Relaxed structures: Fm-3m Fe3Si(110) on Fm-3m Al(110)

1 cell of Fe3Si(110) on 2 of Al(110), with [1-10] along [001]; the film is strained by +0.3% and +0.3% in the plane and −0.3% along its normal. The learned potential PET-MAD placed the film on the substrate, for up to three pairs of terminations. DFT then relaxed up to 6 Å on each side of the interface, with the rest of the substrate held and the rest of the film rigid, and the same atoms of each slab alone.

The interface (18 Al, 18 Fe and 6 Si atoms), relaxed in r2SCAN+rVV10:
42
Lattice="0 3.9777 0 -5.6254 0 0 0 0 38.4" pbc="T T F"
Al -2.813 0.001 7.662
Al 0 0.001 7.662
Al -4.22 1.988 8.981
Al -1.407 1.988 8.981
Al -5.624 3.976 10.454
Al -2.812 3.976 10.454
Al -4.218 1.987 11.823
Al -1.405 1.987 11.823
Al -2.813 0 13.264
Al 0 0 13.264
Al -4.215 1.988 14.725
Al -1.408 1.988 14.725
Al -5.624 3.976 16.103
Al -2.812 3.976 16.135
Al -4.212 1.987 17.56
Al -1.414 1.987 17.56
Al -0.004 3.975 18.845
Al -2.816 3.975 18.919
Fe -2.818 1.984 20.821
Fe -4.286 3.973 20.863
Fe -1.35 3.973 20.863
Si -0.006 1.984 21.003
Si -2.819 3.972 22.805
Fe -4.192 1.983 22.852
Fe -1.445 1.983 22.852
Fe -0.006 3.972 22.886
Fe -2.819 1.983 24.835
Si -0.006 1.983 24.81
Fe -4.219 3.972 24.823
Fe -1.419 3.972 24.823
Fe -4.225 1.983 26.804
Fe -1.413 1.983 26.804
Si -2.819 3.972 26.804
Fe -0.006 3.972 26.804
Fe -2.819 1.983 28.78
Si -0.006 1.983 28.78
Fe -4.225 3.972 28.78
Fe -1.413 3.972 28.78
Fe -4.225 1.983 30.756
Fe -1.413 1.983 30.756
Si -2.819 3.972 30.756
Fe -0.006 3.972 30.756

The strained slab of Fm-3m Fe3Si(110) alone (18 Fe and 6 Si atoms), relaxed in r2SCAN+rVV10:
24
Lattice="0 3.9777 0 -5.6254 0 0 0 0 23.04" pbc="T T F"
Fe -4.248 3.973 6.467
Fe -1.387 3.973 6.467
Fe -2.818 1.985 6.623
Si -0.005 1.984 6.561
Fe -4.22 1.984 8.533
Fe -1.415 1.984 8.533
Si -2.818 3.973 8.536
Fe -0.005 3.973 8.536
Fe -2.818 1.984 10.526
Si -0.005 1.984 10.505
Fe -4.22 3.973 10.521
Fe -1.416 3.973 10.521
Fe -4.224 1.983 12.508
Fe -1.411 1.983 12.508
Si -2.818 3.972 12.508
Fe -0.005 3.972 12.508
Fe -2.818 1.983 14.485
Si -0.005 1.983 14.485
Fe -4.224 3.972 14.485
Fe -1.411 3.972 14.485
Fe -4.224 1.983 16.461
Fe -1.411 1.983 16.461
Si -2.818 3.972 16.461
Fe -0.005 3.972 16.461
